Relaxed crystal structures

Y9AlGe3S21 (R3), relaxed in r2SCAN:
{"group": "R3", "cell": {"a": 16.85, "c": 17.742}, "sites": [["Y", "9b", 0.0236, 0.1847, -0.0007], ["Y", "9b", 0.0224, 0.1948, 0.3426], ["Y", "9b", 0.0265, 0.1949, 0.6667], ["Y", "9b", 0.1611, 0.6864, 0.831], ["Y", "9b", 0.1642, 0.6949, 0.5105], ["Y", "9b", 0.1729, 0.6909, 0.167], ["Al", "3a", 0, 0, 0.2736], ["Al", "3a", 0, 0, 0.7739], ["Ge", "9b", 0.0042, 0.3367, 0.8108], ["Ge", "9b", 0.0002, 0.6621, 0.9774], ["S", "9b", 0.003, 0.6731, 0.4346], ["S", "9b", 0.0027, 0.3309, 0.9346], ["S", "9b", 0.0119, 0.5495, 0.9244], ["S", "9b", 0.0108, 0.1242, 0.2002], ["S", "9b", 0.0121, 0.5568, 0.5898], ["S", "9b", 0.0179, 0.1306, 0.8519], ["S", "9b", 0.0158, 0.1395, 0.5213], ["S", "9b", 0.0248, 0.5621, 0.26], ["S", "9b", 0.126, 0.1115, 0.7012], ["S", "9b", 0.1253, 0.3419, 0.092], ["S", "9b", 0.1251, 0.3528, 0.4254], ["S", "9b", 0.1308, 0.3548, 0.7571], ["S", "9b", 0.1287, 0.1149, 0.3521], ["S", "9b", 0.1392, 0.1233, 0.0194]]}

Al4GeS7 (Pmn21), relaxed in r2SCAN:
{"group": "Pmn2_1", "cell": {"a": 15.062, "b": 6.283, "c": 6.061}, "sites": [["Al", "4b", 0.1219, 0.1763, 0], ["Al", "4b", 0.2497, 0.3281, 0.4698], ["Ge", "2a", 0, 0.6766, 0.6667], ["S", "2a", 0, 0.324, 0.8476], ["S", "4b", 0.1165, 0.825, 0.9052], ["S", "4b", 0.1253, 0.1848, 0.3623], ["S", "4b", 0.2456, 0.3288, 0.8528]]}

Al4GeS7 (Pmn21), relaxed in r2SCANh:
{"group": "Pmn2_1", "cell": {"a": 15.073, "b": 6.273, "c": 6.048}, "sites": [["Al", "4b", 0.1219, 0.1761, 0], ["Al", "4b", 0.2501, 0.328, 0.4698], ["Ge", "2a", 0, 0.6763, 0.6666], ["S", "2a", 0, 0.3249, 0.8497], ["S", "4b", 0.1163, 0.8247, 0.9054], ["S", "4b", 0.1261, 0.1845, 0.3624], ["S", "4b", 0.2453, 0.3288, 0.8528]]}

Y9Al5S21 (R3), relaxed in r2SCAN:
{"group": "R3", "cell": {"a": 16.695, "c": 18.307}, "sites": [["Y", "9b", 0.0202, 0.8254, 0], ["Y", "9b", 0.0244, 0.8196, 0.3226], ["Y", "9b", 0.0294, 0.826, 0.6604], ["Y", "9b", 0.1531, 0.4622, 0.4886], ["Y", "9b", 0.1565, 0.466, 0.8291], ["Y", "9b", 0.1611, 0.4689, 0.1654], ["Al", "3a", 0, 0, 0.212], ["Al", "3a", 0, 0, 0.3939], ["Al", "3a", 0, 0, 0.7108], ["Al", "3a", 0, 0, 0.8933], ["Al", "9b", 0.0014, 0.3383, 0.6864], ["Al", "9b", 0.0043, 0.6682, 0.5197], ["S", "9b", 0.0002, 0.3347, 0.8982], ["S", "9b", 0.001, 0.6689, 0.7315], ["S", "9b", 0.0103, 0.4598, 0.4033], ["S", "9b", 0.0105, 0.886, 0.4574], ["S", "9b", 0.0112, 0.8921, 0.7965], ["S", "9b", 0.0129, 0.8847, 0.1438], ["S", "9b", 0.0184, 0.4659, 0.74], ["S", "9b", 0.0238, 0.4625, 0.0708], ["S", "9b", 0.119, 0.0113, 0.2976], ["S", "9b", 0.1235, 0.0086, 0.9571], ["S", "9b", 0.1252, 0.7824, 0.9066], ["S", "9b", 0.1293, 0.0151, 0.6427], ["S", "9b", 0.1292, 0.7723, 0.2376], ["S", "9b", 0.1331, 0.7816, 0.5699]]}

GeS2 (I-42d), relaxed in PBEsol:
{"group": "I-42d", "cell": {"a": 5.597, "c": 8.996}, "sites": [["Ge", "4a", 0, 0, 0], ["S", "8d", 0.2369, 0.25, 0.125]]}

AlS (R3m), relaxed in r2SCAN:
{"group": "R3m", "cell": {"a": 3.573, "c": 24.66}, "sites": [["Al", "3a", 0, 0, 0], ["Al", "3a", 0, 0, 0.1052], ["S", "3a", 0, 0, 0.291], ["S", "3a", 0, 0, 0.4808]]}
